Relaxed structures: P42/mnm MgF2(100) on P63/mmc WS2(0001)

5 cells of MgF2(100) on 8 of WS2(0001), with [001] along [11-20]; the film is strained by +4.7% and −4.3% in the plane and +0.6% along its normal. The learned potential PET-MAD placed the film on the substrate, for up to three pairs of terminations. DFT then relaxed up to 6 Å on each side of the interface, with the rest of the substrate held and the rest of the film rigid, and the same atoms of each slab alone.

The interface (80 F, 40 Mg, 64 S and 32 W atoms), relaxed in r2SCAN+rVV10:
216
Lattice="3.1674 0 0 0 21.9444 0 0 0 56" pbc="T T F"
S 1.585 0.913 6.664
S 0.001 3.656 6.664
S 1.585 6.399 6.664
S 0.001 9.143 6.664
S 1.585 11.886 6.664
S 0.001 14.629 6.664
S 1.585 17.372 6.664
S 0.001 20.115 6.664
W 3.167 1.827 8.226
W 1.583 4.57 8.226
W 3.167 7.314 8.226
W 1.583 10.056 8.226
W 3.167 12.8 8.226
W 1.583 15.543 8.226
W 3.167 18.286 8.226
W 1.583 21.029 8.226
S 1.584 0.914 9.788
S 0 3.657 9.788
S 1.584 6.4 9.788
S 0 9.143 9.788
S 1.584 11.886 9.788
S 0 14.63 9.788
S 1.584 17.373 9.788
S 0 20.116 9.788
S 0 1.829 12.841
S 1.584 4.572 12.841
S 0 7.315 12.841
S 1.584 10.058 12.841
S 0 12.801 12.841
S 1.584 15.544 12.841
S 0 18.287 12.841
S 1.584 21.03 12.841
W 1.584 0.914 14.402
W 0 3.657 14.402
W 1.584 6.4 14.402
W 0 9.143 14.402
W 1.584 11.887 14.402
W 0 14.63 14.402
W 1.584 17.373 14.402
W 0 20.116 14.402
S 0 1.829 15.964
S 1.584 4.572 15.964
S 0 7.315 15.964
S 1.584 10.058 15.964
S 0 12.801 15.964
S 1.584 15.544 15.964
S 0 18.287 15.964
S 1.584 21.03 15.964
S 1.584 0.914 19.05
S 0 3.657 19.05
S 1.584 6.4 19.05
S 0 9.143 19.05
S 1.584 11.887 19.05
S 0 14.63 19.05
S 1.584 17.373 19.05
S 0 20.116 19.05
W 0 1.829 20.612
W 1.584 4.572 20.612
W 0 7.315 20.612
W 1.584 10.058 20.612
W 0 12.801 20.612
W 1.584 15.544 20.612
W 0 18.287 20.612
W 1.584 21.03 20.612
S 1.584 0.914 22.174
S 0 3.657 22.174
S 1.584 6.4 22.174
S 0 9.143 22.174
S 1.584 11.887 22.174
S 0 14.63 22.174
S 1.584 17.373 22.174
S 0 20.116 22.174
S 3.164 1.838 25.285
S 1.581 4.573 25.29
S 0 7.324 25.294
S 1.583 10.051 25.308
S 3.167 12.787 25.289
S 1.579 15.538 25.28
S 3.162 18.273 25.277
S 1.577 21.035 25.262
W 1.579 0.914 26.84
W 3.164 14.621 26.841
W 1.579 17.368 26.848
W 3.16 20.112 26.822
W 3.164 3.661 26.857
W 1.584 6.402 26.851
W 0 9.142 26.874
W 1.583 11.884 26.861
S 3.164 1.821 28.414
S 1.581 4.582 28.415
S 0.002 7.302 28.421
S 1.583 10.062 28.438
S 0 12.805 28.417
S 1.578 15.533 28.401
S 3.162 18.293 28.407
S 1.575 21.022 28.377
F 1.704 3.356 31.193
F 1.683 7.875 31.213
F 1.688 12.201 31.195
F 1.715 16.708 31.27
F 1.726 21.058 31.333
Mg 0.121 2.735 32.111
Mg 0.102 7.192 32.094
Mg 0.106 11.554 32.1
Mg 0.13 15.99 32.123
Mg 0.14 20.339 32.176
F 1.694 6.112 32.901
F 1.694 10.5 32.933
F 1.708 14.894 32.906
F 1.705 1.704 32.963
F 1.715 19.259 32.953
F 0.117 3.966 33.605
F 0.111 8.357 33.631
F 0.116 12.751 33.615
F 0.126 17.124 33.673
F 0.127 21.506 33.697
Mg 1.7 4.907 34.445
Mg 1.708 0.518 34.497
Mg 1.697 9.297 34.466
Mg 1.702 13.689 34.451
Mg 1.709 18.069 34.489
F 0.123 1.437 35.339
F 0.117 5.825 35.309
F 0.115 10.212 35.324
F 0.119 14.606 35.312
F 0.124 18.991 35.332
F 1.703 3.627 35.926
F 1.701 8.014 35.937
F 1.702 12.405 35.928
F 1.704 16.792 35.952
F 1.705 21.181 35.956
Mg 0.119 2.716 36.802
Mg 0.119 7.105 36.802
Mg 0.119 11.494 36.802
Mg 0.119 15.883 36.802
Mg 0.119 20.272 36.802
F 1.703 1.819 37.666
F 1.703 6.208 37.666
F 1.703 10.597 37.666
F 1.703 14.985 37.666
F 1.703 19.374 37.666
F 0.119 4.018 38.239
F 0.119 8.407 38.239
F 0.119 12.796 38.239
F 0.119 17.185 38.239
F 0.119 21.573 38.239
Mg 1.702 0.522 39.107
Mg 1.702 4.911 39.107
Mg 1.702 9.3 39.107
Mg 1.702 13.688 39.107
Mg 1.702 18.077 39.107
F 0.119 1.415 39.977
F 0.119 5.804 39.977
F 0.119 10.193 39.977
F 0.119 14.582 39.977
F 0.119 18.971 39.977
F 1.703 3.61 40.545
F 1.703 7.999 40.545
F 1.703 12.387 40.545
F 1.703 16.776 40.545
F 1.703 21.165 40.545
Mg 0.119 2.716 41.415
Mg 0.119 7.105 41.415
Mg 0.119 11.494 41.415
Mg 0.119 15.883 41.415
Mg 0.119 20.272 41.415
F 1.703 1.819 42.279
F 1.703 6.208 42.279
F 1.703 10.597 42.279
F 1.703 14.985 42.279
F 1.703 19.374 42.279
F 0.119 4.018 42.851
F 0.119 8.407 42.851
F 0.119 12.796 42.851
F 0.119 17.185 42.851
F 0.119 21.573 42.851
Mg 1.702 0.522 43.719
Mg 1.702 4.911 43.719
Mg 1.702 9.3 43.719
Mg 1.702 13.688 43.719
Mg 1.702 18.077 43.719
F 0.119 1.428 44.585
F 0.119 5.817 44.585
F 0.119 10.206 44.585
F 0.119 14.594 44.585
F 0.119 18.983 44.585
F 1.703 3.627 45.19
F 1.703 8.016 45.19
F 1.703 12.405 45.19
F 1.703 16.794 45.19
F 1.703 21.183 45.19
Mg 0.119 2.716 46.05
Mg 0.119 7.105 46.05
Mg 0.119 11.494 46.05
Mg 0.119 15.883 46.05
Mg 0.119 20.272 46.05
F 1.703 1.778 46.895
F 1.703 6.167 46.895
F 1.703 10.555 46.895
F 1.703 14.944 46.895
F 1.703 19.333 46.895
F 0.12 3.918 47.586
F 0.12 8.307 47.586
F 0.12 12.696 47.586
F 0.12 17.085 47.586
F 0.12 21.474 47.586
Mg 1.701 0.59 48.418
Mg 1.701 4.979 48.418
Mg 1.701 9.368 48.418
Mg 1.701 13.757 48.418
Mg 1.701 18.146 48.418
F 0.118 1.213 49.342
F 0.118 5.602 49.342
F 0.118 9.991 49.342
F 0.118 14.38 49.342
F 0.118 18.769 49.342

The strained slab of P42/mnm MgF2(100) alone (80 F and 40 Mg atoms), relaxed in r2SCAN+rVV10:
120
Lattice="3.1674 0 0 0 21.9444 0 0 0 32" pbc="T T F"
F 1.703 3.424 6.932
F 1.703 7.814 6.932
F 1.703 12.202 6.932
F 1.703 16.591 6.932
F 1.703 20.98 6.932
Mg 0.119 2.793 7.843
Mg 0.119 7.182 7.843
Mg 0.119 11.571 7.843
Mg 0.12 15.96 7.843
Mg 0.12 20.348 7.843
F 1.703 1.732 8.678
F 1.703 6.121 8.679
F 1.703 10.51 8.678
F 1.703 14.898 8.678
F 1.703 19.288 8.679
F 0.12 3.979 9.366
F 0.119 8.367 9.366
F 0.12 12.757 9.365
F 0.12 17.145 9.366
F 0.12 21.534 9.366
Mg 1.703 0.526 10.207
Mg 1.703 4.915 10.207
Mg 1.703 9.304 10.207
Mg 1.703 13.693 10.207
Mg 1.703 18.081 10.207
F 0.12 1.435 11.07
F 0.119 5.825 11.07
F 0.119 10.213 11.07
F 0.119 14.602 11.07
F 0.12 18.991 11.07
F 1.703 3.631 11.677
F 1.703 8.02 11.677
F 1.703 12.409 11.678
F 1.703 16.797 11.678
F 1.703 21.186 11.677
Mg 0.119 2.722 12.542
Mg 0.119 7.111 12.542
Mg 0.119 11.5 12.542
Mg 0.119 15.889 12.542
Mg 0.119 20.278 12.542
F 1.703 1.825 13.406
F 1.703 6.214 13.406
F 1.703 10.603 13.406
F 1.703 14.992 13.406
F 1.703 19.381 13.406
F 0.119 4.024 13.979
F 0.119 8.413 13.979
F 0.119 12.802 13.979
F 0.119 17.191 13.979
F 0.119 21.58 13.979
Mg 1.702 0.528 14.847
Mg 1.702 4.917 14.847
Mg 1.702 9.306 14.847
Mg 1.702 13.695 14.847
Mg 1.702 18.083 14.847
F 0.119 1.422 15.717
F 0.119 5.811 15.717
F 0.119 10.199 15.717
F 0.119 14.588 15.717
F 0.119 18.977 15.717
F 1.703 3.616 16.285
F 1.703 8.005 16.285
F 1.703 12.394 16.285
F 1.703 16.782 16.285
F 1.703 21.171 16.285
Mg 0.119 2.722 17.155
Mg 0.119 7.111 17.155
Mg 0.119 11.5 17.155
Mg 0.119 15.889 17.155
Mg 0.119 20.278 17.155
F 1.703 1.825 18.019
F 1.703 6.214 18.019
F 1.703 10.603 18.019
F 1.703 14.992 18.019
F 1.703 19.381 18.019
F 0.119 4.024 18.591
F 0.119 8.413 18.591
F 0.119 12.802 18.591
F 0.119 17.191 18.591
F 0.119 21.58 18.591
Mg 1.702 0.528 19.459
Mg 1.702 4.917 19.459
Mg 1.702 9.306 19.459
Mg 1.702 13.695 19.459
Mg 1.702 18.083 19.459
F 0.119 1.434 20.325
F 0.119 5.823 20.325
F 0.119 10.212 20.325
F 0.119 14.601 20.325
F 0.119 18.989 20.325
F 1.703 3.633 20.93
F 1.703 8.022 20.93
F 1.703 12.411 20.93
F 1.703 16.8 20.93
F 1.703 21.189 20.93
Mg 0.119 2.722 21.79
Mg 0.119 7.111 21.79
Mg 0.119 11.5 21.79
Mg 0.119 15.889 21.79
Mg 0.119 20.278 21.79
F 1.703 1.784 22.635
F 1.703 6.173 22.635
F 1.703 10.562 22.635
F 1.703 14.95 22.635
F 1.703 19.339 22.635
F 0.12 3.924 23.326
F 0.12 8.313 23.326
F 0.12 12.702 23.326
F 0.12 17.091 23.326
F 0.12 21.48 23.326
Mg 1.701 0.596 24.158
Mg 1.701 4.985 24.158
Mg 1.701 9.374 24.158
Mg 1.701 13.763 24.158
Mg 1.701 18.152 24.158
F 0.118 1.219 25.082
F 0.118 5.608 25.082
F 0.118 9.997 25.082
F 0.118 14.386 25.082
F 0.118 18.775 25.082
